Relaxed crystal structures

K2MgCrF6 (P4/mmm), relaxed in r2SCAN+U:
{"group": "P4/mmm", "cell": {"a": 3.993, "c": 17.058}, "sites": [["Cr", "2g", 0, 0, 0.1333], ["Mg", "2g", 0, 0, 0.3835], ["K", "1c", 0.5, 0.5, 0], ["K", "2h", 0.5, 0.5, 0.2658], ["K", "1d", 0.5, 0.5, 0.5], ["F", "1a", 0, 0, 0], ["F", "2g", 0, 0, 0.2677], ["F", "1b", 0, 0, 0.5], ["F", "4i", 0, 0.5, 0.1331], ["F", "4i", 0, 0.5, 0.3834]]}

Rb2MgCrF6 (P4/mmm), relaxed in r2SCAN+U:
{"group": "P4/mmm", "cell": {"a": 4.051, "c": 17.334}, "sites": [["Cr", "2g", 0, 0, 0.1325], ["Mg", "2g", 0, 0, 0.383], ["Rb", "1c", 0.5, 0.5, 0], ["Rb", "2h", 0.5, 0.5, 0.2627], ["Rb", "1d", 0.5, 0.5, 0.5], ["F", "1a", 0, 0, 0], ["F", "2g", 0, 0, 0.2675], ["F", "1b", 0, 0, 0.5], ["F", "4i", 0, 0.5, 0.1319], ["F", "4i", 0, 0.5, 0.3824]]}

Rb2MgCrF6 (P4/mmm), relaxed in HSE06:
{"group": "P4/mmm", "cell": {"a": 4.063, "c": 17.573}, "sites": [["Cr", "2g", 0, 0, 0.1329], ["Mg", "2g", 0, 0, 0.3837], ["Rb", "1c", 0.5, 0.5, 0], ["Rb", "2h", 0.5, 0.5, 0.2647], ["Rb", "1d", 0.5, 0.5, 0.5], ["F", "1a", 0, 0, 0], ["F", "2g", 0, 0, 0.2691], ["F", "1b", 0, 0, 0.5], ["F", "4i", 0, 0.5, 0.1325], ["F", "4i", 0, 0.5, 0.3832]]}

Rb2MgCrF6 (P4/mmm), relaxed in r2SCAN+U:
{"group": "P4/mmm", "cell": {"a": 4.052, "c": 34.663}, "sites": [["Cr", "1a", 0, 0, 0], ["Cr", "2g", 0, 0, 0.1325], ["Cr", "1b", 0, 0, 0.5], ["Mg", "2g", 0, 0, 0.2577], ["Mg", "2g", 0, 0, 0.3748], ["Rb", "2h", 0.5, 0.5, 0.0662], ["Rb", "2h", 0.5, 0.5, 0.1976], ["Rb", "2h", 0.5, 0.5, 0.3162], ["Rb", "2h", 0.5, 0.5, 0.4348], ["F", "2g", 0, 0, 0.0663], ["F", "2g", 0, 0, 0.2], ["F", "2g", 0, 0, 0.3162], ["F", "2g", 0, 0, 0.4325], ["F", "2f", 0, 0.5, 0], ["F", "4i", 0, 0.5, 0.1322], ["F", "4i", 0, 0.5, 0.2574], ["F", "4i", 0, 0.5, 0.375], ["F", "2e", 0, 0.5, 0.5]]}

Rb2MgCrF6 (Cmc21), relaxed in r2SCAN+U:
{"group": "Cmc2_1", "cell": {"a": 8.101, "b": 11.879, "c": 5.912}, "sites": [["Cr", "4a", 0, 0.8686, 0.0203], ["Mg", "4a", 0, 0.3811, 1.0097], ["Rb", "8b", 0.2456, 0.1255, 0.0134], ["F", "4a", 0, 0.011, 0.293], ["F", "4a", 0, 0.2548, 0.7608], ["F", "4a", 0, 0.5037, 0.2576], ["F", "4a", 0, 0.7351, 0.7414], ["F", "8b", 0.2519, 0.8755, 0.0138]]}
